Relaxed structures from a DFT study of MgCp2 adsorbed on α-cristobalite SiO2(101) with 4.9 Si-CH3 per nm²

They can include metastable forms and reference structures, such as a clean host or a free molecule. Learned potentials proposed many of the starting structures, and made any amorphous part.

A slab (C18H42MgO56Si32), relaxed in r2SCAN+rVV10 with the first 40 atoms held:
149
Lattice="12.8567 0 0 -2.0524 12.6918 0 0 0 30" pbc="T T F"
H 7.08 2.814 5
H 3.353 5.987 5
H -0.375 9.16 5
H 8.755 12.333 5
H 1.73 0.184 5.474
H 10.859 3.357 5.474
H 7.132 6.53 5.474
H 3.405 9.703 5.474
O 5.86 1.102 6.332
O 2.133 4.275 6.332
O 11.262 7.448 6.332
O 7.535 10.621 6.332
Si 6.589 2.542 6.355
Si 2.862 5.715 6.355
Si -0.866 8.888 6.355
Si 8.264 12.061 6.355
Si 2.254 0.294 6.843
O 9.267 0.518 6.773
Si 11.383 3.467 6.843
O 5.539 3.691 6.773
Si 7.656 6.64 6.843
O 1.812 6.864 6.773
Si 3.929 9.813 6.843
O 10.941 10.037 6.773
O 0 2.816 6.898
O 9.129 5.989 6.898
O 5.402 9.162 6.898
O 1.675 12.335 6.898
Si 5.232 0.017 7.345
O 2.383 1.84 7.29
Si 1.505 3.19 7.345
O 11.512 5.013 7.29
Si 10.634 6.363 7.345
O 7.785 8.186 7.29
Si 6.907 9.536 7.345
O 4.058 11.358 7.29
O 7.806 2.577 7.414
O 4.078 5.75 7.414
O 0.351 8.923 7.414
O 9.48 12.096 7.414
Si 9.105 1.718 7.845
Si 5.375 4.893 7.841
Si 1.649 8.066 7.841
Si 10.777 11.239 7.843
O 10.407 2.675 7.865
O 6.68 5.845 7.865
O 2.954 9.019 7.865
O -0.772 12.189 7.865
O 5.269 0.628 8.842
O 1.547 3.832 8.831
O 10.683 6.969 8.842
O 6.948 10.15 8.843
O 8.913 1.116 9.329
O 5.159 4.293 9.32
O 1.436 7.471 9.322
O 10.559 10.655 9.33
Si 4.732 0.359 10.339
O 0.266 2.088 10.279
Si 1.001 3.526 10.319
Si 10.135 6.701 10.334
Si 6.408 9.878 10.338
O 9.365 5.284 10.369
O 5.655 8.452 10.361
O 1.935 11.62 10.375
O 9.107 7.881 10.727
Si 9.547 1.273 10.807
O 3.697 1.521 10.762
O 7.261 3.756 10.832
Si 5.8 4.441 10.792
O -0.043 4.67 10.78
O 3.541 6.94 10.837
Si 2.074 7.615 10.797
O -0.192 10.116 10.832
Si -1.654 10.803 10.803
O 5.376 11.044 10.763
O 11.013 0.606 10.882
O 9.683 2.827 11.231
O 5.959 5.993 11.225
O 2.219 9.164 11.245
Si 12.52 1.016 11.347
Si 5.034 7.325 11.348
O -1.495 12.348 11.253
O 5.949 0.402 11.407
O 2.21 3.555 11.398
Si 8.749 4.151 11.354
O 11.339 6.726 11.415
O 7.618 9.907 11.418
Si 1.297 10.5 11.359
O 8.565 0.516 11.845
Si 3.528 2.717 11.849
O 4.823 3.696 11.837
O 1.102 6.851 11.831
Si 8.941 9.053 11.837
O 10.232 10.036 11.844
Si 5.208 12.243 11.848
Si -0.199 5.88 11.857
C 12.563 1.743 13.038
H 0.53 2.45 13.143
C 8.672 4.7 13.114
C 4.983 7.903 13.101
C 1.206 11.076 13.111
H 11.635 2.286 13.223
H 4.168 8.618 13.232
H 0.355 11.75 13.231
H 7.808 5.349 13.265
H 9.562 5.248 13.426
H 5.912 8.393 13.396
H 2.101 11.612 13.429
H 8.237 11.588 13.382
C 8.757 8.352 13.53
C 3.354 2.084 13.569
C -0.374 5.291 13.592
H 8.008 7.56 13.557
H 4.173 10.897 13.636
C 5.005 11.597 13.561
H 2.537 1.37 13.67
H 11.689 4.555 13.712
H 12.659 0.983 13.814
H 8.558 3.833 13.769
H 4.808 7.063 13.777
H 1.059 10.227 13.782
H 4.279 1.588 13.871
H 0.559 4.835 13.929
H 9.708 7.927 13.86
H 5.91 11.075 13.877
H 8.464 9.121 14.247
H 3.174 2.906 14.264
H -0.586 6.137 14.251
C 8.637 11.988 14.303
H 4.828 12.413 14.266
H 10.452 10.742 14.648
H 9.291 0.971 14.742
C 10.169 0.404 15.017
C 9.813 11.553 14.966
H 5.956 9.137 15.679
C 11.022 0.657 16.121
C 10.02 12.395 16.09
Mg 8.019 11.249 16.42
C 6.431 9.556 16.555
H 8.217 8.248 16.834
H 10.836 12.325 16.794
H 10.903 1.445 16.85
H 5.063 11.229 17.106
C 7.62 9.084 17.167
C 5.957 10.659 17.31
C 7.881 9.895 18.301
C 6.853 10.868 18.389
H 8.711 9.784 18.983
H 6.761 11.627 19.152

A slab (C18H42MgO56Si32), relaxed in r2SCAN+rVV10 with the first 40 atoms held:
149
Lattice="12.8567 0 0 -2.0524 12.6918 0 0 0 30" pbc="T T F"
H 7.08 2.814 5
H 3.353 5.987 5
H -0.375 9.16 5
H 8.755 12.333 5
H 1.73 0.184 5.474
H 10.859 3.357 5.474
H 7.132 6.53 5.474
H 3.405 9.703 5.474
O 5.86 1.102 6.332
O 2.133 4.275 6.332
O 11.262 7.448 6.332
O 7.535 10.621 6.332
Si 6.589 2.542 6.355
Si 2.862 5.715 6.355
Si -0.866 8.888 6.355
Si 8.264 12.061 6.355
Si 2.254 0.294 6.843
O 9.267 0.518 6.773
Si 11.383 3.467 6.843
O 5.539 3.691 6.773
Si 7.656 6.64 6.843
O 1.812 6.864 6.773
Si 3.929 9.813 6.843
O 10.941 10.037 6.773
O 0 2.816 6.898
O 9.129 5.989 6.898
O 5.402 9.162 6.898
O 1.675 12.335 6.898
Si 5.232 0.017 7.345
O 2.383 1.84 7.29
Si 1.505 3.19 7.345
O 11.512 5.013 7.29
Si 10.634 6.363 7.345
O 7.785 8.186 7.29
Si 6.907 9.536 7.345
O 4.058 11.358 7.29
O 7.806 2.577 7.414
O 4.078 5.75 7.414
O 0.351 8.923 7.414
O 9.48 12.096 7.414
Si 9.103 1.72 7.841
Si 5.376 4.893 7.841
Si 1.649 8.066 7.842
Si 10.777 11.239 7.841
O 10.408 2.672 7.866
O 6.68 5.846 7.865
O 2.954 9.018 7.865
O -0.774 12.191 7.865
O 5.274 0.631 8.842
O 1.552 3.818 8.837
O 10.673 6.973 8.844
O 6.952 10.152 8.84
O 8.89 1.12 9.322
O 5.168 4.293 9.322
O 1.437 7.468 9.323
O 10.564 10.642 9.323
Si 4.747 0.361 10.343
O 0.267 2.103 10.323
Si 1.015 3.534 10.331
Si 10.146 6.709 10.346
Si 6.42 9.885 10.339
O 9.386 5.287 10.387
O 5.672 8.457 10.372
O 1.949 11.623 10.376
O 11.01 0.591 10.816
Si 9.546 1.272 10.789
O 3.712 1.524 10.767
O 7.278 3.76 10.831
Si 5.816 4.445 10.793
O -0.024 4.688 10.771
O 3.556 6.939 10.816
Si 2.09 7.614 10.791
O 9.121 7.882 10.769
O -0.174 10.112 10.816
Si -1.635 10.795 10.788
O 5.385 11.051 10.757
O 9.698 2.822 11.225
O 5.973 5.997 11.224
O 2.239 9.164 11.233
O -1.481 12.347 11.221
Si 12.503 0.988 11.323
Si 5.043 7.325 11.349
O 5.965 0.404 11.41
O 2.222 3.558 11.41
Si 8.765 4.149 11.362
O 11.365 6.742 11.413
O 7.636 9.926 11.408
Si 1.313 10.496 11.355
O 8.584 0.516 11.844
O 4.839 3.701 11.839
O 1.126 6.854 11.838
O 10.251 10.053 11.846
Si 3.546 2.722 11.852
Si -0.179 5.89 11.855
Si 8.951 9.079 11.853
Si 5.225 12.242 11.85
C 12.43 1.594 13.062
C 8.689 4.696 13.123
C 4.957 7.886 13.104
C 1.212 11.07 13.104
H 11.604 2.302 13.163
H 4.143 8.604 13.222
H 0.399 11.792 13.2
H 7.829 5.354 13.268
H 0.488 2.098 13.378
H 9.581 5.242 13.434
H 5.877 8.366 13.44
H 2.127 11.553 13.45
H 2.577 1.339 13.648
C 3.37 2.083 13.571
C -0.356 5.262 13.578
H 8.008 7.665 13.643
C 8.76 8.451 13.574
C 5.05 11.589 13.562
H 12.243 0.763 13.744
H 11.684 4.547 13.675
H 4.227 10.881 13.651
H 8.567 3.836 13.786
H 4.753 7.038 13.762
H 0.99 10.236 13.774
H 5.969 11.071 13.847
H 4.303 1.611 13.887
H 0.566 4.764 13.885
H 9.709 8.044 13.931
H 8.469 9.264 14.244
H 3.151 2.895 14.268
H -0.538 6.087 14.27
H 10.736 10.786 14.33
H 4.889 12.4 14.275
H 9.588 0.563 14.376
H 1.366 0.11 15.397
C 9.716 0.671 15.445
C 10.87 10.985 15.385
H 11.005 2.486 15.619
C -1.229 12.046 15.947
C 10.458 1.689 16.1
H 6.47 11.666 16.27
H 9.734 9.329 16.36
C 7.101 12.525 16.443
C 10.343 10.216 16.455
Mg 9.412 12.343 16.589
C -1.288 11.932 17.359
C 10.352 1.48 17.498
C 9.546 0.333 17.711
C 10.774 10.801 17.673
H -0.803 12.585 18.069
H 10.797 2.095 18.267
H 10.547 10.44 18.665
H 7.218 12.611 18.669

A slab (C18H42MgO56Si32), relaxed in r2SCAN+rVV10 with the first 40 atoms held:
149
Lattice="12.8567 0 0 -2.0524 12.6918 0 0 0 30" pbc="T T F"
H 7.08 2.814 5
H 3.353 5.987 5
H -0.375 9.16 5
H 8.755 12.333 5
H 1.73 0.184 5.474
H 10.859 3.357 5.474
H 7.132 6.53 5.474
H 3.405 9.703 5.474
O 5.86 1.102 6.332
O 2.133 4.275 6.332
O 11.262 7.448 6.332
O 7.535 10.621 6.332
Si 6.589 2.542 6.355
Si 2.862 5.715 6.355
Si -0.866 8.888 6.355
Si 8.264 12.061 6.355
Si 2.254 0.294 6.843
O 9.267 0.518 6.773
Si 11.383 3.467 6.843
O 5.539 3.691 6.773
Si 7.656 6.64 6.843
O 1.812 6.864 6.773
Si 3.929 9.813 6.843
O 10.941 10.037 6.773
O 0 2.816 6.898
O 9.129 5.989 6.898
O 5.402 9.162 6.898
O 1.675 12.335 6.898
Si 5.232 0.017 7.345
O 2.383 1.84 7.29
Si 1.505 3.19 7.345
O 11.512 5.013 7.29
Si 10.634 6.363 7.345
O 7.785 8.186 7.29
Si 6.907 9.536 7.345
O 4.058 11.358 7.29
O 7.806 2.577 7.414
O 4.078 5.75 7.414
O 0.351 8.923 7.414
O 9.48 12.096 7.414
Si 9.103 1.72 7.841
Si 5.376 4.893 7.842
Si 1.649 8.066 7.842
Si 10.777 11.239 7.841
O 10.408 2.672 7.866
O 6.68 5.846 7.865
O 2.954 9.018 7.865
O -0.774 12.191 7.865
O 5.275 0.629 8.842
O 1.553 3.82 8.835
O 10.673 6.974 8.844
O 6.952 10.153 8.84
O 8.888 1.121 9.322
O 5.168 4.293 9.323
O 1.437 7.468 9.323
O 10.566 10.643 9.324
Si 4.749 0.361 10.344
O 0.272 2.103 10.319
Si 1.017 3.535 10.329
Si 10.147 6.709 10.346
Si 6.42 9.885 10.339
O 9.387 5.286 10.383
O 5.672 8.457 10.371
O 1.949 11.624 10.38
O 11.011 0.593 10.809
Si 9.546 1.272 10.787
O 3.715 1.526 10.766
O 7.278 3.761 10.832
Si 5.816 4.445 10.793
O -0.024 4.687 10.771
O 3.556 6.939 10.817
Si 2.09 7.614 10.791
O 9.122 7.881 10.772
O -0.174 10.114 10.819
Si -1.635 10.796 10.79
O 5.386 11.05 10.759
O 9.698 2.823 11.224
O 5.973 5.997 11.224
O 2.238 9.164 11.234
O -1.482 12.348 11.225
Si 12.502 0.991 11.319
Si 5.044 7.326 11.349
O 5.967 0.405 11.411
O 2.224 3.559 11.408
Si 8.766 4.15 11.361
O 11.365 6.741 11.412
O 7.636 9.925 11.408
Si 1.314 10.496 11.358
O 8.586 0.516 11.843
O 4.84 3.701 11.841
O 1.127 6.853 11.837
O 10.251 10.054 11.846
Si 3.546 2.723 11.852
Si -0.178 5.889 11.855
Si 8.952 9.079 11.854
Si 5.227 12.243 11.851
C 12.42 1.605 13.054
H 11.606 2.328 13.14
C 8.692 4.702 13.12
C 4.96 7.889 13.103
C 1.215 11.065 13.109
H 4.144 8.605 13.222
H 0.397 11.781 13.211
H 7.829 5.355 13.265
H 0.482 2.092 13.381
H 9.581 5.255 13.426
H 5.879 8.373 13.435
H 2.128 11.551 13.453
H 2.575 1.334 13.637
C 3.366 2.081 13.568
C -0.356 5.264 13.578
C 8.764 8.458 13.578
C 5.055 11.597 13.565
H 12.208 0.78 13.736
H 11.679 4.555 13.678
H 8.013 7.672 13.654
H 4.237 10.882 13.659
H 8.577 3.844 13.787
H 4.761 7.042 13.763
H 1 10.227 13.777
H 4.298 1.612 13.89
H 0.563 4.762 13.886
H 9.714 8.055 13.936
H 5.978 11.089 13.856
H 8.474 9.274 14.244
H 3.138 2.89 14.266
H -0.533 6.092 14.269
H 10.693 10.884 14.323
H 4.885 12.411 14.273
H 9.527 0.68 14.374
H 1.334 0.212 15.372
C 9.669 0.794 15.441
C 10.829 11.094 15.376
H 10.96 2.61 15.588
C -1.264 12.155 15.927
C 10.419 1.815 16.081
H 6.432 11.795 16.291
H 9.688 9.45 16.367
C 10.3 10.336 16.453
C 7.066 12.655 16.451
Mg 9.379 12.469 16.571
C -1.321 12.053 17.34
C 10.331 1.615 17.482
C 9.528 0.469 17.711
C 10.736 10.929 17.665
H 1.22 0.018 18.044
H 10.786 2.234 18.241
H 9.267 0.057 18.675
H 10.509 10.577 18.661

A slab (C18H42MgO56Si32), relaxed in r2SCAN+rVV10 with the first 40 atoms held:
149
Lattice="12.8567 0 0 -2.0524 12.6918 0 0 0 30" pbc="T T F"
H 7.08 2.814 5
H 3.353 5.987 5
H -0.375 9.16 5
H 8.755 12.333 5
H 1.73 0.184 5.474
H 10.859 3.357 5.474
H 7.132 6.53 5.474
H 3.405 9.703 5.474
O 5.86 1.102 6.332
O 2.133 4.275 6.332
O 11.262 7.448 6.332
O 7.535 10.621 6.332
Si 6.589 2.542 6.355
Si 2.862 5.715 6.355
Si -0.866 8.888 6.355
Si 8.264 12.061 6.355
Si 2.254 0.294 6.843
O 9.267 0.518 6.773
Si 11.383 3.467 6.843
O 5.539 3.691 6.773
Si 7.656 6.64 6.843
O 1.812 6.864 6.773
Si 3.929 9.813 6.843
O 10.941 10.037 6.773
O 0 2.816 6.898
O 9.129 5.989 6.898
O 5.402 9.162 6.898
O 1.675 12.335 6.898
Si 5.232 0.017 7.345
O 2.383 1.84 7.29
Si 1.505 3.19 7.345
O 11.512 5.013 7.29
Si 10.634 6.363 7.345
O 7.785 8.186 7.29
Si 6.907 9.536 7.345
O 4.058 11.358 7.29
O 7.806 2.577 7.414
O 4.078 5.75 7.414
O 0.351 8.923 7.414
O 9.48 12.096 7.414
Si 9.103 1.72 7.842
Si 5.375 4.892 7.841
Si 1.648 8.066 7.841
Si 10.778 11.239 7.841
O 10.409 2.671 7.865
O 6.68 5.846 7.866
O 2.954 9.018 7.865
O -0.774 12.192 7.865
O 5.279 0.628 8.843
O 1.544 3.803 8.843
O 10.682 7.006 8.831
O 6.949 10.144 8.842
O 8.886 1.135 9.328
O 5.167 4.289 9.322
O 1.435 7.466 9.321
O 10.566 10.643 9.323
Si 4.753 0.357 10.344
Si 1.023 3.523 10.344
O 9.41 5.255 10.27
Si 10.141 6.696 10.317
Si 6.414 9.882 10.342
O 0.287 2.087 10.374
O 5.651 8.46 10.383
O 1.951 11.62 10.374
O 11.002 0.6 10.816
Si 9.534 1.273 10.798
O 3.714 1.523 10.759
O 7.285 3.77 10.831
Si 5.818 4.444 10.79
O -0.022 4.673 10.78
O 3.545 6.927 10.824
Si 2.082 7.611 10.792
O 9.091 7.83 10.784
O -0.171 10.113 10.819
Si -1.641 10.778 10.794
O 5.391 11.057 10.754
O 5.966 5.996 11.22
O 2.238 9.159 11.235
O 9.687 2.823 11.252
Si 8.785 4.176 11.309
O -1.505 12.325 11.254
O 5.963 0.4 11.418
Si 12.49 0.973 11.354
O 2.243 3.57 11.409
O 11.348 6.716 11.398
Si 5.031 7.32 11.354
O 7.636 9.904 11.405
Si 1.317 10.495 11.354
O 8.576 0.513 11.848
Si 3.554 2.716 11.849
O 4.858 3.685 11.844
O 1.109 6.855 11.835
O 10.255 10 11.83
Si -0.189 5.882 11.852
Si 8.942 9.048 11.855
Si 5.221 12.234 11.866
C 8.758 4.885 13.012
C 12.386 1.561 13.101
H 7.843 5.466 13.149
C 4.948 7.851 13.12
C 1.23 11.063 13.107
H 11.602 2.317 13.181
H 9.602 5.552 13.19
H 0.421 11.787 13.218
H 4.086 8.503 13.273
H 5.836 8.394 13.445
H 2.153 11.536 13.446
H 0.458 2.009 13.456
C 3.378 2.065 13.561
C -0.376 5.27 13.58
C 8.752 8.451 13.587
H 4.275 10.743 13.564
C 5.023 11.535 13.554
H 2.537 1.379 13.657
H 11.644 4.579 13.687
H 7.948 7.722 13.685
H 12.127 0.733 13.765
H 4.284 1.522 13.84
H 8.776 4.105 13.772
H 4.824 6.978 13.765
H 1.017 10.219 13.767
H 6.618 2.727 13.881
H 0.533 4.75 13.89
H 9.676 7.981 13.93
H 5.971 11.104 13.887
H 9.138 1.843 14.221
H 3.24 2.881 14.274
H -0.532 6.107 14.264
H 8.537 9.288 14.254
H 4.732 12.299 14.277
C 7.004 2.218 14.755
C 8.335 1.761 14.939
H 7.429 6.228 15.697
C 6.256 1.852 15.905
H 9.993 5.442 15.864
H 5.208 2.052 16.071
C 8.408 1.115 16.199
C 7.873 5.681 16.516
H 9.285 0.646 16.62
Mg 7.9 3.358 16.571
C 9.226 5.268 16.605
C 7.124 1.171 16.796
C 7.209 5.266 17.698
H 6.851 0.76 17.757
C 9.399 4.597 17.842
H 6.171 5.443 17.939
H 10.322 4.174 18.21
C 8.153 4.595 18.518
H 7.959 4.17 19.492
